Relaxed structures from a DFT study of these cases:
- MoCl5 adsorbed on a full inhibitor layer of acetylacetone (enol) (bound by Hacac + OH* → C5H7O2* + H2O; 3.0 per nm²) on hydroxylated monoclinic ZrO2(-111), with 4.5 bridging OH per nm²
- the reaction MoCl5 → MoCl4* + Cl* at a full inhibitor layer of acetylacetone (enol) (bound by Hacac + OH* → C5H7O2* + H2O; 3.0 per nm²) on hydroxylated monoclinic ZrO2(-111), with 4.5 bridging OH per nm²
- the reaction O-H* + MoCl5 → O-MoCl4* + HCl at a full inhibitor layer of acetylacetone (enol) (bound by Hacac + OH* → C5H7O2* + H2O; 3.0 per nm²) on hydroxylated monoclinic ZrO2(-111), with 4.5 bridging OH per nm²
- MoCl5 adsorbed on a full inhibitor layer of acetylacetone (enol) (bound by Hacac + OH* → C5H7O2* + H2O; 3.0 per nm²), less one molecule per cell, on hydroxylated monoclinic ZrO2(-111), with 4.5 bridging OH per nm²
- the reaction MoCl5 → MoCl4* + Cl* at a full inhibitor layer of acetylacetone (enol) (bound by Hacac + OH* → C5H7O2* + H2O; 3.0 per nm²), less one molecule per cell, on hydroxylated monoclinic ZrO2(-111), with 4.5 bridging OH per nm²
- the reaction O-H* + MoCl5 → O-MoCl4* + HCl at a full inhibitor layer of acetylacetone (enol) (bound by Hacac + OH* → C5H7O2* + H2O; 3.0 per nm²), less one molecule per cell, on hydroxylated monoclinic ZrO2(-111), with 4.5 bridging OH per nm²
- the reaction [C5H7O2]* + MoCl5 → Cl* + [C5H7O2]MoCl4* at a full inhibitor layer of acetylacetone (enol) (bound by Hacac + OH* → C5H7O2* + H2O; 3.0 per nm²), less one molecule per cell, on hydroxylated monoclinic ZrO2(-111), with 4.5 bridging OH per nm²

They can include metastable forms and reference structures, such as a clean host or a free molecule. Learned potentials proposed many of the starting structures, and made any amorphous part.

A slab (C15Cl5H30MoO81Zr36, net moment 1 μB), relaxed in r2SCAN+rVV10 with the first 45 atoms held:
168
Lattice="11.9703 0 0 -4.9808 11.1149 0 0 0 30" pbc="T T F"
H 0.136 2.003 6.001
H 6.455 5.707 6.001
H 0.808 9.414 6
H 7.439 2.711 6.131
H 1.79 6.416 6.131
H -3.862 10.115 6.135
O -0.314 2.757 6.399
O 6.005 6.461 6.4
O 0.357 10.167 6.4
O 7.946 3.331 6.665
O 2.297 7.037 6.664
O -3.355 10.739 6.665
O 10.665 0.424 7.316
O 5.014 4.129 7.315
O -0.636 7.834 7.316
O 4.149 0.677 7.63
O 8.146 0.699 7.563
Zr 9.684 2.355 7.648
O -1.501 4.382 7.631
O 2.496 4.404 7.561
Zr 4.033 6.059 7.648
O -3.155 8.109 7.562
O 4.819 8.087 7.63
Zr -1.617 9.764 7.648
Zr 3.741 2.632 8.046
Zr -1.91 6.337 8.046
Zr 4.411 10.042 8.046
Zr 6.226 0.108 8.101
Zr 0.575 3.813 8.1
Zr 6.894 7.518 8.101
O 1.751 2.014 8.175
O 8.07 5.719 8.178
O 2.42 9.424 8.178
Zr 0.501 0.4 8.405
Zr 6.821 4.106 8.405
Zr 1.17 7.811 8.405
O 5.89 2.14 8.743
O 0.24 5.845 8.743
O 6.559 9.55 8.743
O -0.659 2.231 9.026
O 5.661 5.936 9.027
O 0.01 9.641 9.027
O 8.57 3.07 9.241
O 2.919 6.775 9.241
O -2.731 10.48 9.241
O 3.81 3.027 9.983
O -1.858 6.702 9.986
O 4.471 10.43 9.975
O 6.676 0.201 10.309
O 1.029 3.902 10.314
O 7.35 7.585 10.322
O 0.242 0.31 10.549
O 6.571 4.036 10.543
O 0.907 7.722 10.543
Zr -0.099 5.737 10.844
Zr 6.229 9.447 10.846
Zr 5.555 2.042 10.859
O 4.243 0.473 11.023
O -1.408 4.166 11.034
O 4.924 7.869 11.035
Zr -0.266 2.337 11.171
Zr 6.034 6.047 11.196
Zr 2.971 7.274 11.245
Zr 0.39 9.757 11.178
Zr 8.624 3.537 11.263
Zr -2.675 10.957 11.267
O 9.749 1.729 11.424
O 4.095 5.454 11.432
O -1.559 9.128 11.407
Zr 8.418 0.169 11.556
Zr 2.794 3.857 11.571
Zr -2.867 7.567 11.57
O 1.82 1.87 11.841
O 2.463 9.289 11.841
O 8.098 5.553 11.916
O 7.298 2.01 12.093
O 1.663 5.702 12.08
O -4.003 9.38 12.095
O 4.583 2.96 12.449
O -1.128 6.589 12.44
O 5.166 10.284 12.41
O -0.181 2.834 13.174
O 0.462 10.251 13.18
O 6.111 6.517 13.292
O 3.336 7.384 13.433
O -2.321 11.026 13.416
O 8.953 3.62 13.477
O 8.113 0.087 13.654
O 2.463 3.763 13.656
O -3.207 7.455 13.666
O 0.199 0.159 14.046
Zr 1.555 1.719 13.979
Zr 7.879 5.446 14.004
Zr 2.173 9.2 13.982
O 0.895 7.582 14.117
Zr 2.071 5.769 14.217
Zr 7.722 2.058 14.343
Zr -3.597 9.452 14.289
Zr 5.229 10.729 14.345
Zr 4.578 3.316 14.431
O 6.597 3.925 14.421
Zr -1.091 7.021 14.386
O 5.787 1.493 14.692
O 6.433 8.892 14.747
Zr -1.226 3.588 14.798
O 0.188 5.221 14.785
Zr 4.934 7.341 14.813
O -1.49 8.998 14.816
Zr -0.649 10.998 14.844
O 9.816 1.575 14.896
O 4.104 5.326 14.863
O 3.332 1.771 15.032
O -2.329 5.442 15.054
O 3.951 9.216 15.084
O 0.553 2.54 15.639
O 1.134 9.952 15.623
O -3.02 10.813 15.943
O 6.543 6.274 16.114
O 2.639 6.882 16.103
O 8.004 2.562 16.431
H 1.015 2.96 16.369
H 1.34 10.12 16.544
H 11.521 0.686 16.619
Cl -3.248 7.996 16.819
H 0.061 7.957 16.797
O -1.382 3.714 16.926
H 0.304 6.194 16.988
H 6.622 10.06 17.044
C 2.074 7.412 17.11
C -3.494 11.098 17.101
O -0.586 11.057 17.102
Cl 4.362 3.192 17.321
C 0.612 7.179 17.347
O 5.046 7.984 17.309
C 6.996 11.06 17.285
H 6.411 0.969 17.514
C 8.315 1.936 17.493
H 2.844 11.006 17.494
Mo 6.874 6.762 17.777
C 7.413 0.82 17.91
C 10.485 3.059 18.004
H 4.79 4.281 17.963
C 2.767 8.238 17.999
C 3.701 0.148 18.141
C 4.137 8.469 18.099
C 2.306 0.285 18.174
H 11.705 0.194 18.308
C 9.436 2.185 18.292
Cl 8.35 5.2 18.448
H 0.346 7.292 18.397
H 0.556 2.92 18.613
H 2.169 8.685 18.783
H 7.385 0.705 18.993
C -0.398 3.273 19.018
H 5.37 9.969 19.018
H 1.839 0.466 19.132
H 9.487 1.647 19.23
H -0.294 4.345 19.199
Cl 5.241 5.707 19.175
C 4.54 9.317 19.266
C 4.444 0.232 19.445
H 4.937 1.206 19.51
H 0.241 10.582 19.472
Cl 7.379 8.196 19.583
H 3.693 9.903 19.613
H -0.591 2.763 19.96
H 4.872 8.675 20.083
H 3.783 0.117 20.3

A slab (C15Cl4H29MoO81Zr36, net moment 1 μB), relaxed in r2SCAN+rVV10 with the first 45 atoms held:
166
Lattice="11.9703 0 0 -4.9808 11.1149 0 0 0 30" pbc="T T F"
H 0.136 2.003 6.001
H 6.455 5.707 6.001
H 0.808 9.414 6
H 7.439 2.711 6.131
H 1.79 6.416 6.131
H -3.862 10.115 6.135
O -0.314 2.757 6.399
O 6.005 6.461 6.4
O 0.357 10.167 6.4
O 7.946 3.331 6.665
O 2.297 7.037 6.664
O -3.355 10.739 6.665
O 10.665 0.424 7.316
O 5.014 4.129 7.315
O -0.636 7.834 7.316
O 4.149 0.677 7.63
O 8.146 0.699 7.563
Zr 9.684 2.355 7.648
O -1.501 4.382 7.631
O 2.496 4.404 7.561
Zr 4.033 6.059 7.648
O -3.155 8.109 7.562
O 4.819 8.087 7.63
Zr -1.617 9.764 7.648
Zr 3.741 2.632 8.046
Zr -1.91 6.337 8.046
Zr 4.411 10.042 8.046
Zr 6.226 0.108 8.101
Zr 0.575 3.813 8.1
Zr 6.894 7.518 8.101
O 1.751 2.014 8.175
O 8.07 5.719 8.178
O 2.42 9.424 8.178
Zr 0.501 0.4 8.405
Zr 6.821 4.106 8.405
Zr 1.17 7.811 8.405
O 5.89 2.14 8.743
O 0.24 5.845 8.743
O 6.559 9.55 8.743
O -0.659 2.231 9.026
O 5.661 5.936 9.027
O 0.01 9.641 9.027
O 8.57 3.07 9.241
O 2.919 6.775 9.241
O -2.731 10.48 9.241
O 3.809 3.024 9.986
O -1.856 6.704 9.981
O 4.47 10.424 9.981
O 6.676 0.198 10.318
O 1.033 3.898 10.314
O 7.348 7.591 10.315
O 0.243 0.309 10.547
O 6.568 4.027 10.542
O 0.908 7.724 10.543
Zr -0.093 5.733 10.842
Zr 6.224 9.446 10.845
Zr 5.551 2.046 10.87
O 4.247 0.47 11.034
O -1.402 4.164 11.044
O 4.919 7.872 11.032
Zr -0.262 2.334 11.172
Zr 6.041 6.039 11.172
Zr 2.967 7.272 11.248
Zr 0.388 9.756 11.189
Zr 8.629 3.531 11.262
Zr -2.672 10.962 11.261
O 9.749 1.721 11.42
O 4.097 5.456 11.43
O -1.565 9.133 11.41
Zr 8.419 0.161 11.564
Zr 2.802 3.859 11.58
Zr -2.87 7.563 11.56
O 1.823 1.865 11.845
O 8.115 5.546 11.891
O 2.452 9.288 11.857
O 7.305 2 12.093
O 1.66 5.702 12.076
O -4 9.393 12.091
O -1.124 6.613 12.422
O 5.18 10.28 12.43
O 4.569 2.949 12.466
O -0.19 2.791 13.174
O 6.142 6.537 13.221
O 0.429 10.204 13.211
O 3.302 7.396 13.447
O -2.305 11.041 13.442
O 8.969 3.622 13.486
O 8.099 0.064 13.665
O 2.449 3.756 13.668
O -3.216 7.451 13.656
Zr 1.556 1.739 13.985
Zr 7.876 5.439 13.997
Zr 2.158 9.199 14.005
O 0.221 0.156 14.114
Zr 2.05 5.76 14.237
O 0.896 7.57 14.205
Zr 7.707 2.04 14.331
O 6.594 3.889 14.328
Zr -3.579 9.463 14.255
Zr -1.106 7.001 14.373
Zr 5.24 10.719 14.367
Zr 4.569 3.326 14.471
O 5.763 1.471 14.677
O 0.112 5.181 14.663
Zr 4.983 7.322 14.734
Zr -1.241 3.59 14.791
O 4.103 5.369 14.766
O 6.483 8.879 14.795
O 9.817 1.55 14.874
O -1.567 8.943 14.908
Zr -0.664 11.011 14.892
O 3.306 1.796 15.102
O -2.367 5.476 15.096
O 3.96 9.188 15.11
O 0.532 2.546 15.648
O 1.079 9.918 15.662
O 6.655 6.152 15.894
O -2.978 10.659 16.033
O 2.22 6.351 16.303
O 7.994 2.434 16.422
H 1.015 2.942 16.377
H 1.303 10.088 16.577
H 11.537 0.705 16.735
O -1.458 3.718 16.916
H -0.162 7.912 16.902
O 4.71 7.328 17.025
H 6.689 10.048 16.979
C 1.514 0.014 17.12
O 4.424 0.158 17.108
Cl 5.067 3.921 17.217
H -0.169 6.135 17.167
C 1.753 7.087 17.21
H 2.908 10.857 17.261
C -4.938 11.026 17.322
C 8.368 1.776 17.443
C 0.279 7.082 17.478
H 6.488 0.787 17.554
Mo 6.396 5.987 17.642
C 7.524 0.606 17.831
C 3.969 8.051 17.833
C 2.594 7.947 17.944
C 10.465 3.021 17.971
C 2.313 0.595 18.096
C 3.714 0.577 18.074
Cl 7.796 7.819 18.111
H 4.724 9.996 18.061
C 9.497 2.047 18.223
H 11.739 0.046 18.366
H 0.044 7.281 18.524
H 0.53 3.327 18.57
Cl 7.968 4.699 18.596
H 2.124 8.577 18.689
C 4.648 9.086 18.664
H 7.609 0.364 18.89
H 5.656 8.791 18.938
H 1.828 0.948 18.995
C -0.468 3.319 19.015
H 9.597 1.478 19.138
H 5.083 1.881 19.055
C 4.446 1.029 19.305
H -0.654 4.326 19.399
H 4.066 9.319 19.554
H 5.093 0.223 19.657
Cl 5.204 6.111 19.664
H -0.493 2.618 19.847
H 3.766 1.317 20.103

A slab (C15H30O81Zr36), relaxed in r2SCAN+rVV10 with the first 45 atoms held:
162
Lattice="11.9703 0 0 -4.9808 11.1149 0 0 0 27.5" pbc="T T F"
H 0.136 2.003 6.001
H 6.455 5.707 6.001
H 0.808 9.414 6
H 7.439 2.711 6.131
H 1.79 6.416 6.131
H -3.862 10.115 6.135
O -0.314 2.757 6.399
O 6.005 6.461 6.4
O 0.357 10.167 6.4
O 7.946 3.331 6.665
O 2.297 7.037 6.664
O -3.355 10.739 6.665
O 10.665 0.424 7.316
O 5.014 4.129 7.315
O -0.636 7.834 7.316
O 4.149 0.677 7.63
O 8.146 0.699 7.563
Zr 9.684 2.355 7.648
O -1.501 4.382 7.631
O 2.496 4.404 7.561
Zr 4.033 6.059 7.648
O -3.155 8.109 7.562
O 4.819 8.087 7.63
Zr -1.617 9.764 7.647
Zr 3.741 2.632 8.046
Zr -1.91 6.337 8.046
Zr 4.411 10.042 8.046
Zr 6.226 0.108 8.101
Zr 0.575 3.813 8.1
Zr 6.894 7.518 8.101
O 1.751 2.014 8.175
O 8.07 5.719 8.178
O 2.42 9.424 8.178
Zr 0.501 0.4 8.405
Zr 6.821 4.106 8.405
Zr 1.17 7.811 8.405
O 5.89 2.14 8.743
O 0.24 5.845 8.743
O 6.559 9.55 8.743
O -0.659 2.231 9.026
O 5.661 5.936 9.027
O 0.01 9.641 9.027
O 8.57 3.07 9.241
O 2.919 6.775 9.241
O -2.731 10.48 9.241
O 3.805 3.012 9.981
O -1.85 6.715 9.978
O 4.47 10.434 9.98
O 6.679 0.193 10.314
O 1.027 3.897 10.308
O 7.346 7.597 10.316
O 0.242 0.316 10.542
O 6.564 4.02 10.544
O 0.912 7.725 10.546
Zr 5.565 2.034 10.849
Zr -0.095 5.736 10.84
Zr 6.221 9.448 10.844
O 4.25 0.466 11.039
O -1.408 4.164 11.029
O 4.919 7.874 11.028
Zr -0.274 2.335 11.168
Zr 6.041 6.043 11.187
Zr 0.393 9.746 11.192
Zr 8.621 3.545 11.271
Zr 2.976 7.268 11.259
Zr -2.671 10.964 11.257
O 9.748 1.729 11.435
O 4.092 5.444 11.422
O -1.56 9.136 11.426
Zr 8.422 0.163 11.567
Zr 2.783 3.865 11.554
Zr -2.876 7.561 11.555
O 1.81 1.867 11.852
O 8.108 5.556 11.885
O 2.471 9.283 11.865
O 7.301 1.995 12.101
O 1.659 5.698 12.079
O -4 9.409 12.082
O 4.562 2.943 12.427
O -1.13 6.586 12.416
O 5.187 10.302 12.424
O -0.189 2.849 13.179
O 6.1 6.507 13.224
O 0.452 10.214 13.206
O 8.956 3.616 13.501
O 3.354 7.358 13.464
O -2.309 11.052 13.462
O 2.459 3.767 13.645
O -3.201 7.478 13.637
O 8.111 0.065 13.673
Zr 1.546 1.762 13.991
Zr 7.851 5.466 14.032
Zr 2.205 9.169 14.01
O 0.221 0.201 14.121
O 0.895 7.582 14.082
Zr 2.086 5.775 14.241
Zr -3.588 9.471 14.246
Zr 7.722 2.04 14.344
Zr 4.572 3.296 14.378
O 6.589 3.855 14.377
Zr -1.081 7.029 14.352
Zr 5.236 10.726 14.364
O 5.752 1.462 14.663
O 6.463 8.94 14.748
Zr -1.239 3.615 14.789
O 0.189 5.221 14.8
Zr -0.628 11.002 14.845
O 9.793 1.583 14.929
O 4.106 5.267 14.929
Zr 5.03 7.299 14.865
O -1.556 8.957 14.918
O -2.312 5.488 15.045
O 3.299 1.801 15.11
O 3.982 9.2 15.125
O 0.498 2.544 15.691
O 6.836 6.337 15.664
O 1.103 9.903 15.66
O 2.483 6.825 16.13
O -3.142 10.513 16.133
H 1.017 3.03 16.337
O 7.841 2.34 16.506
H 1.411 10.109 16.543
H 6.937 6.233 16.611
H 11.394 0.629 16.83
O -1.64 3.76 16.909
H 0.07 7.997 16.871
O 4.319 0.158 17.071
H 0.174 6.24 17.147
O 4.985 7.5 17.101
H 6.52 9.983 17.127
C 2.032 7.297 17.221
C -3.603 11.054 17.185
H 3.112 10.793 17.396
C 6.894 10.964 17.437
C 0.555 7.213 17.472
C 8.251 1.775 17.562
H 6.54 0.498 17.685
C 7.596 0.482 17.956
C 3.606 0.695 17.972
C 10.271 3.172 18.023
C 2.21 0.621 18.078
C 4.285 7.91 18.068
C 2.881 7.879 18.163
C 9.296 2.235 18.378
H 11.619 0.039 18.479
H 0.301 7.388 18.517
H 5.014 2.179 18.585
H 0.354 3.18 18.579
H 1.749 1.076 18.945
H 7.712 0.263 19.018
C 4.355 1.439 19.048
C -0.604 3.496 19.004
H -0.553 4.579 19.138
H 2.44 8.253 19.078
H 6.108 8.397 19.089
H 9.424 1.734 19.329
C 5.035 8.453 19.262
H 4.752 9.493 19.443
H 4.994 0.74 19.593
H 3.689 1.935 19.753
H -0.741 3.013 19.971
H 4.78 7.888 20.162

A slab (C15Cl5H30MoO81Zr36, net moment 1 μB), relaxed in r2SCAN+rVV10 with the first 45 atoms held:
168
Lattice="11.9703 0 0 -4.9808 11.1149 0 0 0 30" pbc="T T F"
H 0.136 2.003 6.001
H 6.455 5.707 6.001
H 0.808 9.414 6
H 7.439 2.711 6.131
H 1.79 6.416 6.131
H -3.862 10.115 6.135
O -0.314 2.757 6.399
O 6.005 6.461 6.4
O 0.357 10.167 6.4
O 7.946 3.331 6.665
O 2.297 7.037 6.664
O -3.355 10.739 6.665
O 10.665 0.424 7.316
O 5.014 4.129 7.315
O -0.636 7.834 7.316
O 4.149 0.677 7.63
O 8.146 0.699 7.563
Zr 9.684 2.355 7.648
O -1.501 4.382 7.631
O 2.496 4.404 7.561
Zr 4.033 6.059 7.648
O -3.155 8.109 7.562
O 4.819 8.087 7.63
Zr -1.617 9.764 7.648
Zr 3.741 2.632 8.046
Zr -1.91 6.337 8.046
Zr 4.411 10.042 8.046
Zr 6.226 0.108 8.101
Zr 0.575 3.813 8.1
Zr 6.894 7.518 8.101
O 1.751 2.014 8.175
O 8.07 5.719 8.178
O 2.42 9.424 8.178
Zr 0.501 0.4 8.405
Zr 6.821 4.106 8.405
Zr 1.17 7.811 8.405
O 5.89 2.14 8.743
O 0.24 5.845 8.743
O 6.559 9.55 8.743
O -0.659 2.231 9.026
O 5.661 5.936 9.027
O 0.01 9.641 9.027
O 8.57 3.07 9.241
O 2.919 6.775 9.241
O -2.731 10.48 9.241
O 3.793 3.002 9.998
O -1.844 6.722 9.979
O 4.477 10.425 9.972
O 6.665 0.201 10.31
O 1.04 3.897 10.323
O 7.348 7.598 10.308
O 0.244 0.317 10.541
O 6.564 4.021 10.545
O 0.909 7.717 10.55
Zr 6.228 9.435 10.845
Zr 5.53 2.047 10.852
Zr -0.078 5.741 10.852
O -1.4 4.172 11.005
O 4.915 7.877 11.035
O 4.242 0.467 11.063
Zr -0.272 2.333 11.154
Zr 8.636 3.573 11.249
Zr 6.042 6.047 11.189
Zr 0.396 9.744 11.178
Zr 2.971 7.253 11.279
Zr -2.682 10.954 11.273
O 9.736 1.739 11.425
O 4.088 5.435 11.408
O -1.553 9.137 11.43
Zr 8.426 0.149 11.529
Zr 2.787 3.87 11.603
Zr -2.875 7.562 11.56
O 1.795 1.861 11.883
O 8.12 5.572 11.866
O 2.465 9.277 11.851
O 7.291 2.002 12.085
O 1.657 5.689 12.127
O -4.005 9.4 12.078
O -1.124 6.591 12.427
O 5.203 10.34 12.409
O 4.577 2.943 12.49
O -0.244 2.828 13.169
O 6.114 6.501 13.194
O 0.483 10.227 13.2
O 8.958 3.639 13.444
O 3.33 7.375 13.456
O -2.363 11.005 13.478
O 8.111 0.058 13.611
O 2.448 3.756 13.691
O -3.193 7.474 13.654
Zr 1.525 1.757 14.016
Zr 7.833 5.478 14.021
Zr 2.212 9.152 14.019
O 0.197 0.21 14.223
Zr 7.678 2.044 14.168
O 0.898 7.563 14.185
Zr -3.608 9.456 14.289
O 6.602 3.859 14.42
Zr 2.101 5.75 14.361
Zr -1.089 7.013 14.368
Zr 5.204 10.743 14.35
Zr 4.545 3.313 14.469
O 6.399 8.935 14.609
O 5.811 1.497 14.806
Zr -1.249 3.612 14.759
O 0.143 5.204 14.775
O 4.193 5.326 14.785
Zr -0.604 10.969 14.811
Zr 5.017 7.33 14.862
O -1.531 8.964 14.909
O 3.313 1.709 15.052
O 9.562 1.65 15.063
O -2.341 5.462 15.083
O 3.987 9.266 15.108
O 6.817 6.352 15.64
O 0.411 2.53 15.665
O 1.18 9.995 15.665
O 2.769 7.088 16.046
H 1.006 3.067 16.243
O -3.458 10.114 16.314
H 7.119 6.601 16.517
H 1.213 9.809 16.604
H 11.292 0.759 16.801
H 0.272 7.903 16.834
Cl 2.507 4.195 16.943
O -1.644 3.675 16.997
O -0.936 10.996 16.96
H 7.266 0.571 17.054
O 5.233 7.723 17.082
H 0.591 6.196 17.201
C 2.32 7.427 17.195
H 6.136 10.114 17.156
C -3.851 10.902 17.23
C 6.64 11.042 17.442
H 8.978 0.302 17.528
O 7.435 3.058 17.49
C 0.858 7.223 17.464
C 3.404 0.581 17.806
C 8.032 0.77 17.804
C 2.015 0.548 17.991
H 4.943 2.012 18.045
C 8.206 2.217 18.01
C 4.544 8.021 18.095
C 10.331 3.501 18.208
C 3.14 7.966 18.179
Cl 8.711 6.038 18.271
H 11.375 0.183 18.474
H 0.443 3.864 18.483
Cl 5.548 4.881 18.469
H 0.606 7.415 18.506
H 1.599 1.209 18.739
C 4.237 1.469 18.677
H 7.725 0.339 18.765
C 9.187 2.849 18.895
C -0.49 3.948 19.049
H 2.689 8.22 19.13
H 6.365 8.5 19.123
H 3.648 2.18 19.253
Mo 7.529 4.349 19.319
H -0.641 5.01 19.267
C 5.304 8.403 19.342
H 4.821 0.844 19.357
H 9.477 2.3 19.787
H 4.921 9.335 19.763
H -0.434 3.415 19.997
H 5.168 7.63 20.103
Cl 6.752 2.578 20.636
Cl 8.084 5.36 21.274
